Relaxed crystal structures

Pr(SH)2Br (P21/m), relaxed in r2SCAN:
{"group": "P2_1/m", "cell": {"a": 7.786, "b": 4.441, "c": 7.953, "beta": 118.54}, "sites": [["Pr", "2e", 0.1676, 0.25, 0.3333], ["H", "2e", 0.2588, 0.25, 0.8446], ["H", "2e", 0.6182, 0.25, 0.2574], ["S", "2e", 0.0952, 0.25, 0.6754], ["S", "2e", 0.592, 0.25, 0.412], ["Br", "2e", 0.789, 0.25, 0.9226]]}

NaPrCd2S4 (P-3m1), relaxed in r2SCAN:
{"group": "P-3m1", "cell": {"a": 4.142, "c": 13.611}, "sites": [["Pr", "1a", 0, 0, 0], ["Na", "1b", 0, 0, 0.5], ["Cd", "2d", "1/3", "2/3", 0.2985], ["S", "2d", "1/3", "2/3", 0.1128], ["S", "2d", "2/3", "1/3", 0.3702]]}

KPrCd2S4 (P-3m1), relaxed in r2SCAN:
{"group": "P-3m1", "cell": {"a": 4.181, "c": 14.233}, "sites": [["Pr", "1a", 0, 0, 0], ["K", "1b", 0, 0, 0.5], ["Cd", "2d", "1/3", "2/3", 0.2841], ["S", "2d", "1/3", "2/3", 0.1064], ["S", "2d", "2/3", "1/3", 0.3502]]}

KPrMgCdS4 (P3m1), relaxed in r2SCAN:
{"group": "P3m1", "cell": {"a": 4.139, "c": 14.197}, "sites": [["Pr", "1a", 0, 0, 0], ["K", "1a", 0, 0, 0.505], ["Cd", "1b", "1/3", "2/3", 0.2862], ["Mg", "1c", "2/3", "1/3", 0.7195], ["S", "1b", "1/3", "2/3", 0.1083], ["S", "1c", "2/3", "1/3", 0.3544], ["S", "1b", "1/3", "2/3", 0.6602], ["S", "1c", "2/3", "1/3", 0.8914]]}

KPrCdS3 (R3m), relaxed in r2SCAN:
{"group": "R3m", "cell": {"a": 4.196, "c": 32.366}, "sites": [["Pr", "3a", 0, 0, 0], ["K", "3a", 0, 0, 0.2193], ["Cd", "3a", 0, 0, 0.4579], ["S", "3a", 0, 0, 0.3797], ["S", "3a", 0, 0, 0.82], ["S", "3a", 0, 0, 0.6183]]}

KPrCdZnS4 (P3m1), relaxed in r2SCAN:
{"group": "P3m1", "cell": {"a": 4.105, "c": 13.944}, "sites": [["Pr", "1a", 0, 0, 0], ["K", "1b", "1/3", "2/3", 0.7313], ["Cd", "1b", "1/3", "2/3", 0.2932], ["Zn", "1c", "2/3", "1/3", 0.5212], ["S", "1b", "1/3", "2/3", 0.1112], ["S", "1c", "2/3", "1/3", 0.3549], ["S", "1a", 0, 0, 0.574], ["S", "1c", "2/3", "1/3", 0.885]]}

RbPrCdS3 (P63mc), relaxed in r2SCAN:
{"group": "P6_3mc", "cell": {"a": 4.22, "c": 22.204}, "sites": [["Pr", "2a", 0, 0, 0], ["Rb", "2b", "1/3", "2/3", 0.8259], ["Cd", "2b", "1/3", "2/3", 0.1806], ["S", "2b", "1/3", "2/3", 0.0668], ["S", "2a", 0, 0, 0.2216], ["S", "2b", "1/3", "2/3", 0.4299]]}

CsPrMgCd2S5 (P3m1), relaxed in r2SCAN:
{"group": "P3m1", "cell": {"a": 4.171, "c": 18.259}, "sites": [["Pr", "1a", 0, 0, 0], ["Cs", "1b", "1/3", "2/3", 0.7756], ["Cd", "1b", "1/3", "2/3", 0.2219], ["Mg", "1a", 0, 0, 0.4009], ["Cd", "1b", "1/3", "2/3", 0.5759], ["S", "1b", "1/3", "2/3", 0.0822], ["S", "1a", 0, 0, 0.2665], ["S", "1b", "1/3", "2/3", 0.4368], ["S", "1a", 0, 0, 0.6289], ["S", "1c", "2/3", "1/3", 0.913]]}

Li2PrGaS4 (I-42m), relaxed in r2SCAN:
{"group": "I-42m", "cell": {"a": 6.531, "c": 7.404}, "sites": [["Pr", "2a", 0, 0, 0], ["Ga", "2b", 0, 0, 0.5], ["Li", "4d", 0, 0.5, 0.25], ["S", "8i", 0.2035, 0.2035, 0.3291]]}

CsPrCdS3 (Cmcm), relaxed in r2SCAN:
{"group": "Cmcm", "cell": {"a": 4.28, "b": 15.546, "c": 11.153}, "sites": [["Pr", "4a", 0, 0, 0], ["Cs", "4c", 0, 0.7395, 0.25], ["Cd", "4c", 0, 0.4593, 0.25], ["S", "8f", 0, 0.3815, 0.0548], ["S", "4c", 0, 0.0555, 0.25]]}
